Relaxed point defects in Ti2WPd (P4/mmm)

Each is one defect in a periodic cell, named by the atoms that it adds and removes. Nearby atoms may have rearranged, and its site needn't be the most stable one. Unless it was free, the lattice is the bulk crystal's, which may come from another functional.

One interstitial He atom (HePd4Ti8W4), relaxed in r2SCAN with the lattice free:
17
Lattice="6.373 0 0 6.373 6.3712 0 -15.9324 -15.9281 6.3743" pbc="T T T"
W 4.781 1.627 0.008
W 7.965 1.627 0.008
Ti 6.373 0.013 1.388
Ti 0 -3.149 1.523
Ti 3.186 -3.141 1.538
Ti 3.186 0.035 1.524
He 0 -6.191 3.187
Pd -1.704 -4.632 3.187
Pd 1.704 -4.632 3.187
Pd 1.664 -1.63 3.187
Pd 4.709 -1.63 3.187
Ti -3.186 -9.512 4.836
Ti -6.373 -9.52 4.851
Ti -3.186 -6.336 4.85
Ti 0 -6.358 4.987
W -7.965 -11.115 6.366
W -4.781 -11.115 6.366

One interstitial F atom (FPd16Ti32W16), relaxed in r2SCAN with the lattice free:
65
Lattice="-6.352 -6.352 -6.3171 -6.352 -6.352 6.317 -6.352 6.352 6.3171" pbc="T T T"
Ti -6.374 -6.352 -4.823
Pd -7.966 -7.92 -3.161
Pd -7.966 -4.784 -3.161
Pd -4.936 -4.594 -3.161
Ti -9.53 -9.522 -1.526
Ti -9.53 -6.352 -1.514
Ti -6.374 -6.352 -1.5
Ti -9.53 -3.182 -1.526
Ti -6.37 -3.16 -1.517
Ti -3.178 -3.156 -1.5
W -11.127 -11.107 -0.033
W -11.116 -7.938 -0.003
W -7.944 -7.938 -0.003
W -11.116 -4.766 -0.003
W -7.944 -4.766 -0.003
W -4.775 -4.755 0.028
W -11.127 -1.597 -0.033
W -7.933 -1.597 -0.033
W -4.764 -1.586 -0.003
W -1.592 -1.586 -0.003
Ti -9.53 0 1.276
Ti -12.722 -9.512 1.511
Ti -9.53 -9.508 1.494
Ti -12.7 -6.352 1.52
Ti -9.53 -6.352 1.509
Ti -6.36 -6.352 1.52
Ti -12.722 -3.192 1.511
Ti -9.53 -3.196 1.494
Ti -6.338 -3.192 1.511
Ti -3.178 -3.17 1.52
Ti -6.334 0 1.494
Ti -3.178 0 1.509
Pd -14.284 -7.95 3.156
Pd -11.098 -7.916 3.156
Pd -7.962 -7.916 3.156
Pd -14.284 -4.754 3.156
Pd -11.098 -4.788 3.156
Pd -7.962 -4.788 3.156
Pd -4.776 -4.754 3.156
Pd -11.288 -1.758 3.156
Pd -7.772 -1.758 3.156
Pd -4.742 -1.568 3.156
F -9.53 0 3.156
Pd -4.742 1.568 3.156
Pd -7.772 1.758 3.156
Ti -15.882 -6.352 4.736
Ti -12.7 -6.352 4.791
Ti -9.53 -6.352 4.803
Ti -6.36 -6.352 4.791
Ti -12.722 -3.192 4.8
Ti -9.53 -3.196 4.817
Ti -6.338 -3.192 4.8
Ti -6.334 0 4.817
Ti -6.338 3.192 4.8
Ti -9.53 0 5.035
W -14.285 -4.755 6.284
W -11.116 -4.766 6.314
W -7.944 -4.766 6.314
W -11.127 -1.597 6.345
W -7.933 -1.597 6.345
W -7.933 1.597 6.345
Ti -12.69 -3.16 7.828
Ti -9.53 -3.182 7.838
Ti -9.53 0 7.893
Pd -11.128 -1.598 9.473

One interstitial N atom (NPd16Ti32W16), relaxed in r2SCAN with the lattice free:
65
Lattice="-6.3809 -6.3472 -6.2521 -6.3809 -6.3472 6.2521 -6.3809 6.3472 6.2521" pbc="T T T"
Ti -6.378 -6.306 -4.738
Pd -7.932 -7.882 -3.111
Pd -8.052 -4.763 -3.106
Ti -9.644 -6.431 -1.545
Ti -9.644 -3.094 -1.545
Ti -3.113 -3.094 -1.545
Ti -6.378 -6.308 -1.443
Ti -6.378 -3.217 -1.443
W -11.183 -7.976 -0.007
W -7.984 -7.929 -0.007
W -11.233 -4.763 -0.007
W -8.361 -4.763 -0.007
N -6.378 -4.763 -0.007
W -7.984 -1.596 -0.007
W -4.773 -1.596 -0.007
W -11.183 -1.549 -0.007
W -1.574 -1.549 -0.007
Ti -6.378 -6.308 1.428
Ti -6.378 -3.217 1.428
Ti -12.759 -9.566 1.515
Ti -12.759 -6.394 1.503
Ti -9.644 -6.431 1.53
Ti -12.759 -3.131 1.503
Ti -9.644 -3.094 1.53
Ti -3.113 -3.094 1.53
Ti -9.558 0.006 1.494
Ti -6.378 -0.016 1.488
Ti -3.199 0.006 1.494
Pd -14.313 -7.99 3.141
Pd -11.206 -7.99 3.141
Pd -7.932 -7.882 3.096
Pd -14.32 -4.763 3.12
Pd -11.199 -4.763 3.12
Pd -8.052 -4.763 3.091
Pd -7.932 -1.643 3.096
Pd -4.825 -1.643 3.096
Pd -11.206 -1.535 3.141
Pd -11.086 1.585 3.146
Pd -7.939 1.585 3.117
Pd -4.818 1.585 3.117
Ti -12.759 -6.363 4.75
Ti -15.938 -6.341 4.743
Ti -9.58 -6.341 4.743
Ti -6.378 -6.306 4.723
Ti -15.938 -3.184 4.743
Ti -12.759 -3.162 4.75
Ti -9.58 -3.184 4.743
Ti -6.378 -3.219 4.723
Ti -9.494 -0.084 4.708
Ti -6.378 -0.047 4.735
Ti -6.378 3.216 4.735
W -17.538 -4.763 6.245
W -14.346 -4.763 6.245
W -11.172 -4.763 6.245
W -7.981 -4.763 6.245
W -11.154 -1.582 6.245
W -7.955 -1.629 6.245
W -10.776 1.585 6.245
W -7.905 1.585 6.245
Ti -15.938 -3.184 7.747
Ti -12.759 -3.162 7.74
Ti -9.58 -3.184 7.747
Ti -9.494 -0.084 7.782
Pd -11.206 -1.535 9.348
Pd -11.086 1.585 9.343

One interstitial H atom (HPd16Ti32W16), relaxed in r2SCAN with the lattice free:
65
Lattice="-6.329 -6.3454 -6.275 -6.329 -6.3454 6.275 -6.329 6.3454 6.275" pbc="T T T"
Pd -7.929 -4.761 -3.138
Ti -9.5 -6.352 -1.495
Ti -9.5 -3.171 -1.495
Ti -6.327 -3.072 -1.544
H -6.327 -4.761 -0.832
W -11.074 -7.936 0.009
W -11.072 -4.761 0.014
W -7.95 -4.761 0.006
W -11.074 -1.586 0.009
W -7.909 -1.581 0.003
W -4.744 -1.581 0.003
Ti -12.656 -9.522 1.51
Ti -9.49 -6.355 1.517
Ti -12.656 -6.345 1.512
Ti -12.656 -3.177 1.511
Ti -9.49 -3.167 1.517
Ti -6.327 -3.167 1.514
Ti -3.163 -3.167 1.517
Ti -12.656 0 1.51
Ti -9.49 -0.002 1.511
Ti -6.327 -0.001 1.514
Ti -3.163 -0.002 1.511
Pd -14.252 -7.919 3.141
Pd -11.059 -7.919 3.141
Pd -14.246 -4.761 3.143
Pd -11.065 -4.761 3.143
Pd -7.909 -4.761 3.136
Pd -14.252 -1.604 3.14
Pd -11.059 -1.604 3.14
Pd -7.904 -1.589 3.143
Pd -4.75 -1.589 3.143
Pd -11.053 1.584 3.137
Pd -7.904 1.584 3.149
Pd -4.749 1.584 3.149
Ti -12.656 -0.105 4.731
Ti -15.824 -6.346 4.778
Ti -12.656 -6.327 4.777
Ti -9.487 -6.346 4.778
Ti -6.327 -6.344 4.777
Ti -15.824 -3.176 4.778
Ti -12.656 -3.195 4.777
Ti -9.487 -3.176 4.778
Ti -6.327 -3.178 4.777
Ti -9.483 -0.006 4.78
Ti -6.327 -0.003 4.783
Ti -9.483 3.175 4.78
Ti -6.327 3.171 4.783
W -17.405 -4.761 6.281
W -14.24 -4.761 6.286
W -11.071 -4.761 6.286
W -7.906 -4.761 6.281
W -14.238 -1.596 6.278
W -11.073 -1.596 6.278
W -7.908 -1.591 6.284
W -11.032 1.584 6.281
W -7.91 1.584 6.289
W -7.908 4.759 6.284
Ti -15.819 -3.175 7.786
Ti -12.656 -3.176 7.789
Ti -9.492 -3.175 7.786
Ti -12.656 -0.01 7.789
Ti -9.492 -0.01 7.792
Pd -14.233 -1.588 9.418
Pd -11.079 -1.588 9.418
Pd -11.073 1.584 9.411

One interstitial Co atom (CoPd16Ti32W16), relaxed in r2SCAN with the lattice free:
65
Lattice="-6.3654 -6.392 -6.2675 -6.3654 -6.3919 6.2676 -6.3654 6.392 6.2675" pbc="T T T"
Co -6.363 -4.796 -4.03
Pd -8.046 -8.08 -3.11
Pd -8.46 -4.796 -3.045
Ti -6.363 -6.336 -1.577
Ti -6.363 -3.256 -1.577
Ti -9.568 -9.604 -1.483
Ti -9.596 -6.436 -1.487
Ti -9.596 -3.157 -1.487
W -11.112 -7.956 -0.007
W -11.139 -4.796 0.004
W -7.959 -4.796 -0.016
W -11.112 -1.636 -0.007
W -7.943 -1.609 -0.023
W -4.783 -1.609 -0.023
W -11.168 -11.188 0.115
Ti -9.517 -6.374 1.5
Ti -6.363 -6.384 1.478
Ti -12.728 -6.325 1.507
Ti -12.728 -3.268 1.507
Ti -9.517 -3.218 1.5
Ti -6.363 -3.208 1.478
Ti -3.209 -3.218 1.5
Ti -9.493 -0.043 1.5
Ti -6.363 -0.024 1.473
Ti -3.233 -0.043 1.5
Ti -12.728 -9.226 1.553
Ti -12.728 -0.366 1.553
Pd -7.92 -7.949 3.134
Pd -14.364 -4.796 3.143
Pd -11.093 -4.796 3.143
Pd -7.92 -1.643 3.134
Pd -4.806 -1.643 3.134
Pd -7.839 1.596 3.13
Pd -4.887 1.596 3.13
Pd -14.411 -7.904 3.157
Pd -11.046 -7.904 3.157
Pd -7.924 -4.796 3.173
Pd -4.802 -4.796 3.173
Pd -11.046 -1.688 3.157
Pd -10.632 1.596 3.223
Ti -12.728 -6.391 4.738
Ti -12.728 -3.201 4.738
Ti -15.933 -6.38 4.785
Ti -9.524 -6.38 4.785
Ti -9.524 -3.212 4.785
Ti -6.363 -3.201 4.821
Ti -9.496 -0.044 4.78
Ti -6.363 -0.003 4.754
Ti -9.496 3.235 4.78
Ti -6.363 3.195 4.754
W -14.332 -4.796 6.25
W -11.125 -4.796 6.25
W -14.308 -1.592 6.245
W -11.149 -1.592 6.245
W -7.98 -1.564 6.26
W -11.133 1.596 6.252
W -7.953 1.596 6.271
W -7.98 4.756 6.26
W -7.923 -4.796 6.383
Ti -12.728 -3.176 7.741
Ti -15.858 -3.158 7.768
Ti -9.599 -3.158 7.768
Ti -9.574 0.018 7.767
Pd -11.171 -1.557 9.402
Ti -12.728 0.001 11.089
